Crystal record: TcAgF6 (R-3)

This crystal was derived from ReAgF6 (R-3; itself a constructed crystal) by replacing Re by Tc.

How was it computed?
Structure relaxed by r2SCAN in the program VASP. Relaxed separately: PBEsol (VASP) and the machine-learned potential SevenNet-l3i5.

Computing times, on virtual CPUs of a shared Intel Xeon server
Method | k-points | One run
r2SCAN (VASP) | 9×9×9 | 3.5 min on 16 CPUs
PBEsol (VASP) | 9×9×9 | 3.5 min on 6 CPUs
OFR2 (VASP) | 9×9×9 | 3.8 min on 6 CPUs
HSE06 (VASP) | 5×5×5 | 49 min on 16 CPUs
SevenNet-l3i5 | n/a | under 1 s on 1 CPU
One run is the wall time to compute the 8-atom cell from scratch, at fixed geometry with those k-points, plus any analysis of its bands, orbitals and charges, which differs between methods.

The density of states is a broadened average over interpolated bands, and can be 20% or more from the value at the Fermi level itself.

Where are the atoms?
The crystal is trigonal (R-3). Its primitive cell in fractional coordinates:
a, b, c = 5.8, 5.8, 5.8 Å; α, β, γ = 52.47°, 52.47°, 52.47°
F 0.8843 0.2882 0.5485
F 0.1157 0.7118 0.4515
F 0.2882 0.5485 0.8843
F 0.7118 0.4515 0.1157
F 0.5485 0.8843 0.2882
F 0.4515 0.1157 0.7118
Ag 0 0 0
Tc 0.5 0.5 0.5

What does the calculation predict?
Method | Formation energy (eV/atom) | Volume per atom (Å³) | Bulk modulus (GPa) | Density of states at E_F (states/eV per atom)
r2SCAN | −1.960 | 14.20 | n/a | 1.71
PBEsol | −1.771 | 14.53 | n/a | 1.70
SevenNet-l3i5 | n/a | 16.80 | 10 | n/a

It has no band gap in r2SCAN, and the states at the Fermi level are mainly Tc d and F p. PBEsol+DMFT in the program w2dynamics has no result, as its moments came out too far above those with which the cell was relaxed.

What is known of its stability?
At 0 K, SevenNet-l3i5 finds no imaginary vibration in a supercell of 64 atoms.